Relaxed surfaces of HoTa3O9 (P21/m)

Miller indices refer to the conventional cell with roughly a = 5.2 Å, b = 7.4 Å, c = 8.2 Å, beta = 92.5°. A slab's termination, or an adsorbate's site, needn't be the most stable one. Unless it was free, the lattice is the bulk crystal's, which may come from another functional.

A (10-2) slab (8 Ho, 72 O and 24 Ta atoms), relaxed in r2SCAN:
104
Lattice="7.431 0 0 0 13.0191 0 0 0 28.0136" pbc="T T F"
O 4.265 4.379 7.698
O 6.881 4.379 7.698
O 0.229 1.554 8.099
O 3.486 1.554 8.099
O 1.858 12.438 8.166
Ho 5.573 2.654 8.376
O 5.573 0.118 8.527
O 0.308 7.148 8.478
O 3.408 7.148 8.478
O 5.573 8.721 8.45
O 3.97 10.84 8.804
O 7.177 10.84 8.804
Ta 0.068 12.781 8.795
Ta 3.647 12.781 8.795
O 1.858 4.689 9.051
Ta 3.724 5.389 9.079
Ta 7.423 5.389 9.079
Ta 3.785 8.96 9.135
Ta 7.361 8.96 9.135
O 1.858 9.187 9.167
Ho 1.858 2.485 9.336
O 5.573 5.852 9.702
O 4.088 3.374 10.069
O 7.058 3.374 10.069
O 0.432 0.333 10.505
O 3.283 0.333 10.505
O 4.198 8.574 10.94
O 6.948 8.574 10.94
O 0.299 5.656 11.247
O 3.416 5.656 11.247
O 1.858 3.259 11.55
Ho 5.573 6.616 11.775
O 5.573 12.71 11.949
Ta 3.763 3.673 11.955
Ta 7.383 3.673 11.955
O 0.418 11.123 12.088
O 3.297 11.123 12.088
O 5.573 4.408 12.254
O 1.858 8.633 12.411
Ta 3.743 0.047 12.49
Ta 7.404 0.047 12.49
O 4.112 1.948 12.605
O 7.034 1.948 12.605
Ta 0.066 9.447 12.679
Ta 3.65 9.447 12.679
Ho 1.858 6.308 12.788
O 1.858 0.293 12.881
O 5.573 9.783 13.057
O 4.055 7.397 13.405
O 7.091 7.397 13.405
O 0.501 4.535 13.682
O 3.215 4.535 13.682
O 4.216 12.545 14.332
O 6.93 12.545 14.332
O 0.34 9.683 14.609
O 3.376 9.683 14.609
O 1.858 7.297 14.956
O 5.573 3.768 15.133
Ho 5.573 10.772 15.226
Ta 3.781 7.633 15.335
Ta 7.365 7.633 15.335
O 0.397 2.113 15.409
O 3.319 2.113 15.409
Ta 0.027 4.015 15.524
Ta 3.688 4.015 15.524
O 5.573 8.447 15.603
O 1.858 12.672 15.76
O 4.134 5.957 15.926
O 7.013 5.957 15.926
Ta 0.048 0.388 16.059
Ta 3.668 0.388 16.059
O 1.858 4.37 16.065
Ho 1.858 10.464 16.238
O 5.573 0.802 16.463
O 4.015 11.424 16.767
O 7.132 11.424 16.767
O 0.483 8.506 17.074
O 3.233 8.506 17.074
O 4.148 3.728 17.509
O 6.999 3.728 17.509
O 0.373 0.687 17.945
O 3.343 0.687 17.945
O 1.858 11.228 18.311
Ho 5.573 1.576 18.678
O 5.573 7.893 18.846
Ta 0.07 8.12 18.878
Ta 3.646 8.12 18.878
Ta 0.008 11.691 18.935
Ta 3.707 11.691 18.935
O 5.573 12.391 18.963
Ta 3.784 4.3 19.218
Ta 7.363 4.3 19.218
O 0.254 6.24 19.209
O 3.461 6.24 19.209
O 1.858 3.943 19.487
O 4.024 9.932 19.535
O 7.123 9.932 19.535
Ho 1.858 1.407 19.638
O 1.858 8.359 19.563
O 5.573 4.642 19.848
O 3.945 2.508 19.915
O 7.202 2.508 19.915
O 0.55 12.701 20.315
O 3.166 12.701 20.315

A (102) slab (8 Ho, 72 O and 24 Ta atoms), relaxed in r2SCAN:
104
Lattice="7.431 0 0 0 13.5826 0 0 0 27.5735" pbc="T T F"
O 4.102 12.81 7.545
O 7.044 12.81 7.545
O 1.858 5.92 7.863
O 4 7.65 8.252
O 7.147 7.65 8.252
O 0.229 3.811 8.517
O 3.486 3.811 8.517
O 5.573 5.336 8.556
Ta 0.105 5.766 8.642
Ta 3.611 5.766 8.642
O 1.858 9.26 8.716
O 5.573 9.903 8.656
Ho 1.858 2.31 8.963
O 1.858 0.015 9.115
Ta 3.768 9.334 9.125
Ta 7.378 9.334 9.125
Ta 3.779 12.981 9.23
Ta 7.368 12.981 9.23
Ho 5.573 3.143 9.411
O 4.041 1.406 9.661
O 7.106 1.406 9.661
O 0.446 11.167 9.882
O 3.27 11.167 9.882
O 5.573 12.679 10.088
O 0.384 5.948 10.418
O 3.331 5.948 10.418
O 4.064 8.695 10.842
O 7.082 8.695 10.842
O 1.858 2.091 11.125
O 4.226 3.48 11.326
O 6.921 3.48 11.326
O 0.337 13.272 11.676
O 3.379 13.272 11.676
Ta 0.047 1.601 11.766
Ta 3.669 1.601 11.766
Ho 1.858 11.565 11.753
O 5.573 5.787 12.027
O 5.573 1.171 12.087
Ta 3.739 5.163 12.232
Ta 7.407 5.163 12.232
O 1.858 9.326 12.336
Ho 5.573 12.499 12.327
O 1.858 4.713 12.36
Ta 3.731 8.736 12.743
Ta 7.415 8.736 12.743
O 4.061 10.793 12.842
O 7.086 10.793 12.842
O 0.5 6.964 13.117
O 3.216 6.964 13.117
O 5.573 8.449 13.329
O 0.425 1.839 13.572
O 3.29 1.839 13.572
O 4.141 4.484 14.002
O 7.006 4.484 14.002
O 1.858 11.457 14.245
O 4.215 12.941 14.456
O 6.931 12.941 14.456
O 0.345 9.113 14.732
O 3.37 9.113 14.732
Ta 0.016 11.169 14.831
Ta 3.7 11.169 14.831
O 5.573 1.61 15.213
Ho 1.858 7.406 15.247
O 5.573 10.579 15.237
Ta 0.024 1.16 15.341
Ta 3.692 1.16 15.341
O 1.858 0.536 15.547
O 1.858 5.152 15.486
Ta 3.762 4.722 15.808
Ta 7.384 4.722 15.808
Ho 5.573 8.34 15.82
O 4.052 6.634 15.898
O 7.094 6.634 15.898
O 0.51 2.842 16.247
O 3.205 2.842 16.247
O 5.573 4.232 16.449
O 0.349 11.21 16.731
O 3.367 11.21 16.731
O 4.1 0.375 17.155
O 7.047 0.375 17.155
O 1.858 7.226 17.485
O 4.161 8.739 17.691
O 6.985 8.739 17.691
O 0.325 4.917 17.913
O 3.39 4.917 17.913
Ho 1.858 3.18 18.162
Ta 0.063 6.925 18.343
Ta 3.652 6.925 18.343
Ta 0.053 10.571 18.449
Ta 3.663 10.571 18.449
O 5.573 6.307 18.459
Ho 5.573 4.013 18.61
Ta 3.82 0.557 18.931
Ta 7.326 0.557 18.931
O 1.858 10.003 18.918
O 5.573 10.646 18.857
O 1.858 0.987 19.017
O 3.945 2.512 19.056
O 7.202 2.512 19.056
O 0.284 12.255 19.322
O 3.431 12.255 19.322
O 5.573 0.402 19.71
O 0.387 7.096 20.028
O 3.329 7.096 20.028
